Relaxed structures: F-43m SiC(110) on Pnma BaCu2Se2(001)

3 cells of SiC(110) on 1 of BaCu2Se2(001), with [001] along [010]; the film is strained by +3.1% and −4.0% in the plane and +1.2% along its normal. The learned potential PET-MAD placed the film on the substrate, for up to three pairs of terminations. DFT then relaxed up to 6 Å on each side of the interface, with the rest of the substrate held and the rest of the film rigid, and the same atoms of each slab alone.

The strained slab of F-43m SiC(110) alone (36 C and 36 Si atoms), relaxed in r2SCAN+rVV10:
72
Lattice="4.1754 0 0 0 9.5107 0 0 0 30.24" pbc="T T F"
C 1.315 2.941 6.555
C 1.315 6.111 6.555
C 1.315 9.281 6.555
Si 2.117 1.356 6.782
Si 2.116 4.526 6.783
Si 2.117 7.696 6.782
C 3.397 1.356 8.108
Si 0.239 2.941 8.069
C 3.398 4.526 8.108
Si 0.239 6.111 8.069
C 3.398 7.696 8.108
Si 0.239 9.281 8.069
Si 2.321 1.356 9.689
C 1.282 2.941 9.671
Si 2.321 4.526 9.688
C 1.282 6.111 9.67
Si 2.321 7.696 9.688
C 1.282 9.281 9.671
C 3.381 1.356 11.233
Si 0.242 2.941 11.227
C 3.381 4.526 11.232
Si 0.242 6.111 11.227
C 3.381 7.696 11.232
Si 0.242 9.281 11.227
Si 2.326 1.356 12.786
C 1.29 2.941 12.786
Si 2.326 4.526 12.786
C 1.29 6.111 12.786
Si 2.326 7.696 12.786
C 1.29 9.281 12.786
C 3.378 1.355 14.342
Si 0.238 2.941 14.342
C 3.378 4.526 14.342
Si 0.238 6.111 14.342
C 3.378 7.696 14.342
Si 0.238 9.281 14.342
Si 2.326 1.356 15.898
C 1.29 2.941 15.898
Si 2.326 4.526 15.898
C 1.29 6.111 15.898
Si 2.326 7.696 15.898
C 1.29 9.281 15.898
C 3.378 1.355 17.454
Si 0.238 2.941 17.454
C 3.378 4.526 17.454
Si 0.238 6.111 17.454
C 3.378 7.696 17.454
Si 0.238 9.281 17.454
Si 2.328 1.355 19.008
C 1.293 2.94 19.004
Si 2.328 4.525 19.008
C 1.293 6.11 19.004
Si 2.328 7.695 19.008
C 1.293 9.28 19.004
Si 0.236 2.941 20.541
Si 0.236 6.111 20.541
Si 0.236 9.281 20.541
C 3.374 1.356 20.566
C 3.374 4.526 20.566
C 3.374 7.696 20.566
C 1.315 2.942 22.124
C 1.315 6.112 22.124
C 1.315 9.283 22.124
Si 2.329 1.356 22.158
Si 2.329 4.527 22.158
Si 2.329 7.697 22.158
Si 0.018 2.943 23.437
Si 0.018 6.113 23.437
Si 0.018 9.283 23.437
C 3.418 1.356 23.663
C 3.418 4.527 23.663
C 3.418 7.697 23.663

The interface (10 Ba, 36 C, 20 Cu, 20 Se and 36 Si atoms), relaxed in r2SCAN+rVV10:
122
Lattice="4.1754 0 0 0 9.5107 0 0 0 60.48" pbc="T T F"
Se 1.049 6.055 7.901
Cu 1.041 8.428 8.394
Cu 3.136 5.602 8.867
Se 3.13 9.509 9.15
Ba 1.042 2.58 9.401
Se 3.135 4.534 11.093
Ba 1.044 7.178 11.075
Cu 3.132 0.508 11.541
Se 1.044 1.477 12.418
Cu 1.046 3.968 12.428
Cu 3.131 5.495 13.341
Se 3.131 7.997 13.296
Cu 1.044 8.987 14.073
Se 1.044 4.961 14.697
Ba 3.131 2.296 14.782
Ba 3.131 7.051 16.345
Se 1.044 0.206 16.429
Cu 1.044 4.232 17.054
Cu 3.131 0.739 17.785
Se 3.131 3.241 17.831
Se 1.044 6.269 18.671
Cu 1.044 8.771 18.717
Cu 3.131 5.279 19.448
Se 3.131 9.305 20.073
Ba 1.044 2.459 20.158
Ba 1.044 7.215 21.721
Se 3.131 4.549 21.805
Cu 3.131 0.523 22.43
Se 1.044 1.514 23.207
Cu 1.044 4.016 23.161
Se 3.131 7.997 24.047
Cu 3.131 5.495 24.093
Cu 1.044 8.987 24.824
Se 1.044 4.961 25.449
Ba 3.131 2.296 25.533
Ba 3.131 7.051 27.096
Se 1.044 0.206 27.181
Cu 1.044 4.232 27.806
Cu 3.131 0.739 28.537
Se 3.131 3.241 28.582
Se 1.066 6.29 29.412
Cu 0.985 8.772 29.482
Cu 3.176 5.305 30.17
Se 3.056 9.311 30.828
Ba 1.005 2.49 30.906
Se 2.991 4.587 32.444
Ba 0.993 7.144 32.602
Cu 3.235 9.414 33.215
Se 0.403 1.65 34.047
Cu 0.415 4.221 34.084
Si 2.616 8.777 35.317
C 1.669 7.19 35.449
C 1.627 0.992 35.518
C 1.708 4.069 35.54
Si 2.707 2.506 35.626
Si 2.6 5.657 35.65
Si 0.623 7.25 36.974
C 3.724 8.849 36.955
Si 0.585 0.899 37.078
C 3.768 2.498 37.115
Si 0.635 4.08 37.086
C 3.778 5.657 37.077
C 1.665 0.901 38.608
Si 2.689 2.496 38.646
C 1.668 4.082 38.642
Si 2.695 5.677 38.626
C 1.649 7.258 38.586
Si 2.701 8.823 38.566
C 3.745 8.834 40.147
Si 0.61 0.899 40.167
C 3.755 2.49 40.178
Si 0.607 4.084 40.178
C 3.752 5.672 40.171
Si 0.615 7.258 40.155
C 1.662 0.91 41.721
Si 2.698 2.495 41.721
C 1.662 4.08 41.721
Si 2.698 5.666 41.721
C 1.662 7.251 41.721
Si 2.698 8.836 41.721
Si 0.61 0.91 43.277
C 3.749 2.495 43.277
Si 0.61 4.08 43.277
C 3.749 5.665 43.277
Si 0.61 7.251 43.277
C 3.749 8.836 43.277
C 1.662 0.91 44.833
Si 2.698 2.495 44.833
C 1.662 4.08 44.833
Si 2.698 5.666 44.833
C 1.662 7.251 44.833
Si 2.698 8.836 44.833
Si 0.61 0.91 46.389
C 3.749 2.495 46.389
Si 0.61 4.08 46.389
C 3.749 5.665 46.389
Si 0.61 7.251 46.389
C 3.749 8.836 46.389
C 1.665 0.909 47.939
Si 2.7 2.494 47.944
C 1.665 4.079 47.939
Si 2.7 5.665 47.944
C 1.665 7.25 47.939
Si 2.7 8.835 47.944
Si 0.608 0.91 49.477
C 3.746 2.496 49.502
Si 0.608 4.081 49.477
C 3.746 5.666 49.502
Si 0.608 7.251 49.477
C 3.746 8.836 49.502
C 1.686 0.912 51.059
Si 2.701 2.496 51.093
C 1.686 4.082 51.059
Si 2.701 5.666 51.093
C 1.686 7.252 51.059
Si 2.701 8.836 51.093
Si 0.389 0.912 52.372
Si 0.389 4.082 52.372
Si 0.389 7.253 52.372
C 3.79 2.496 52.598
C 3.79 5.666 52.598
C 3.79 8.837 52.598

The interface (10 Ba, 36 C, 20 Cu, 20 Se and 36 Si atoms), relaxed in r2SCAN+rVV10:
122
Lattice="4.1754 0 0 0 9.5107 0 0 0 60.48" pbc="T T F"
Se 3.151 3.125 7.67
Cu 1.068 4.253 7.857
Cu 3.134 1.033 8.496
Se 1.038 6.386 8.856
Cu 1.047 8.759 9.286
Cu 3.126 5.445 9.543
Se 3.133 9.28 10.377
Ba 1.046 2.587 10.481
Se 3.132 4.588 12.041
Ba 1.043 7.135 12.029
Cu 3.131 0.523 12.698
Cu 1.044 4.016 13.43
Se 1.044 1.514 13.475
Se 3.131 7.997 14.316
Cu 3.131 5.495 14.362
Cu 1.044 8.987 15.093
Se 1.044 4.961 15.717
Ba 3.131 2.296 15.802
Se 1.044 0.206 17.45
Ba 3.131 7.051 17.365
Cu 1.044 4.232 18.074
Cu 3.131 0.739 18.806
Se 3.131 3.241 18.851
Se 1.044 6.269 19.692
Cu 1.044 8.771 19.737
Cu 3.131 5.279 20.469
Se 3.131 9.305 21.093
Ba 1.044 2.459 21.178
Ba 1.044 7.215 22.741
Se 3.131 4.549 22.826
Cu 3.131 0.523 23.45
Se 1.044 1.514 24.227
Cu 1.044 4.016 24.181
Cu 3.131 5.495 25.113
Se 3.131 7.997 25.068
Cu 1.044 8.987 25.845
Se 1.044 4.961 26.469
Ba 3.131 2.296 26.554
Ba 3.106 7.092 28.073
Se 1.037 0.248 28.161
Cu 1.077 4.185 28.863
Cu 3.125 0.707 29.573
Se 3.164 3.187 29.668
Se 0.991 6.311 30.344
Cu 1.025 8.851 30.43
Cu 3.057 5.272 31.027
Se 3.104 9.372 31.845
Ba 1.116 2.46 32.225
Ba 0.92 7.261 33.285
Se 3.293 4.614 33.443
C 1.588 2.837 35.657
Si 2.501 4.459 35.668
C 1.589 9.172 35.703
C 1.595 6.075 35.763
Si 2.396 1.274 35.936
Si 2.411 7.616 36.098
Si 0.528 2.866 37.191
C 3.667 4.445 37.199
C 3.678 1.27 37.265
Si 0.53 6.018 37.263
Si 0.528 9.206 37.268
C 3.707 7.621 37.35
Si 2.611 1.285 38.85
C 1.567 2.863 38.807
Si 2.62 4.439 38.802
C 1.577 6.023 38.846
C 1.578 9.208 38.847
Si 2.606 7.614 38.894
C 3.671 1.282 40.394
Si 0.535 2.868 40.38
C 3.664 4.442 40.378
Si 0.531 6.018 40.396
C 3.678 7.615 40.412
Si 0.529 9.207 40.399
Si 2.616 1.276 41.95
C 1.581 2.861 41.949
Si 2.616 4.446 41.95
C 1.581 6.031 41.949
Si 2.616 7.616 41.95
C 1.581 9.201 41.949
C 3.668 1.275 43.505
Si 0.529 2.861 43.506
C 3.668 4.446 43.505
Si 0.529 6.031 43.506
C 3.668 7.616 43.505
Si 0.529 9.201 43.506
Si 2.616 1.276 45.062
C 1.581 2.861 45.061
Si 2.616 4.446 45.062
C 1.581 6.031 45.061
Si 2.616 7.616 45.062
C 1.581 9.201 45.061
C 3.668 1.275 46.617
Si 0.529 2.861 46.617
C 3.668 4.446 46.617
Si 0.529 6.031 46.617
C 3.668 7.616 46.617
Si 0.529 9.201 46.617
Si 2.618 1.275 48.172
C 1.584 2.86 48.168
Si 2.618 4.445 48.172
C 1.584 6.03 48.168
Si 2.618 7.615 48.172
C 1.584 9.2 48.168
C 3.665 1.276 49.73
Si 0.527 2.861 49.705
C 3.665 4.446 49.73
Si 0.527 6.031 49.705
C 3.665 7.616 49.73
Si 0.527 9.201 49.705
Si 2.62 1.276 51.321
C 1.605 2.862 51.287
Si 2.62 4.447 51.321
C 1.605 6.032 51.287
Si 2.62 7.617 51.321
C 1.605 9.203 51.287
Si 0.308 2.863 52.601
Si 0.308 6.033 52.601
Si 0.308 9.203 52.601
C 3.708 1.276 52.826
C 3.708 4.447 52.826
C 3.708 7.617 52.826
